Relaxed structures from a DFT study of PH3 adsorbed on Si(100)-(2×1), with one F on each dimer atom

They can include metastable forms and reference structures, such as a clean host or a free molecule. Learned potentials proposed many of the starting structures, and made any amorphous part.

A slab (F8H19PSi56), relaxed in r2SCAN+rVV10 with the first 32 atoms held:
84
Lattice="10.8715 0 0 0 10.8715 0 0 0 27" pbc="T T F"
H 0.805 0.805 5.004
H 6.24 0.804 5
H 1.912 1.912 5.004
H 7.35 1.914 5
H 3.523 3.523 5.004
H 8.957 3.522 5
H 4.63 4.63 5.004
H 10.068 4.632 5
H 0.804 6.24 5
H 6.241 6.241 5.004
H 7.348 7.348 5.004
H 1.914 7.35 5
H 3.522 8.957 5
H 8.959 8.959 5.004
H 4.632 10.068 5
H 10.066 10.066 5.004
Si 0 0 5.927
Si 5.436 0 5.927
Si 2.718 2.718 5.927
Si 8.154 2.718 5.927
Si 0 5.436 5.927
Si 5.436 5.436 5.927
Si 2.718 8.154 5.927
Si 8.154 8.154 5.927
Si 4.077 1.359 7.286
Si 9.513 1.359 7.286
Si 1.359 4.077 7.286
Si 6.795 4.077 7.286
Si 4.077 6.795 7.286
Si 9.513 6.795 7.286
Si 1.359 9.513 7.286
Si 6.795 9.513 7.286
Si 8.136 0.015 8.643
Si 5.451 2.7 8.642
Si 10.853 2.742 8.642
Si 8.178 5.418 8.642
Si 2.694 5.455 8.644
Si 0.02 8.13 8.644
Si 5.42 8.172 8.642
Si 2.736 10.855 8.642
Si 1.362 1.368 9.931
Si 4.066 4.074 9.933
Si 6.803 6.797 9.931
Si 9.51 9.502 9.933
Si 6.796 1.36 10.059
Si 9.528 4.092 10.071
Si 1.35 6.786 10.076
Si 4.072 9.507 10.06
Si 0.001 -0.001 11.242
Si 5.435 5.437 11.242
Si 2.701 2.731 11.278
Si 8.167 8.137 11.278
Si 8.163 2.727 11.435
Si 5.432 10.868 11.44
Si 0.004 5.439 11.501
Si 2.712 8.148 11.453
Si 9.57 1.315 12.698
Si 4.024 1.404 12.711
Si 6.75 4.135 12.698
Si 4.132 6.736 12.714
Si 6.84 9.46 12.711
Si 1.3 9.567 12.714
Si 1.414 4.03 12.791
Si 9.466 6.85 12.791
Si 2.224 0.489 13.918
Si 0.502 2.184 13.934
Si 4.968 3.195 13.899
Si 3.279 4.91 13.93
Si 7.62 5.938 13.934
Si 5.925 7.66 13.918
Si 10.346 8.715 13.929
Si 8.63 10.404 13.899
F 2.612 0.094 15.422
F 5.362 2.81 15.405
F 5.53 8.048 15.422
F 8.246 10.797 15.405
F 0.081 2.461 15.457
F 3.052 5.269 15.48
F 7.898 5.517 15.457
F 10.704 8.488 15.479
P 0.223 5.66 16.144
H 1.116 6.552 16.775
H 0.581 4.536 16.921
H 9.972 6.017 16.923
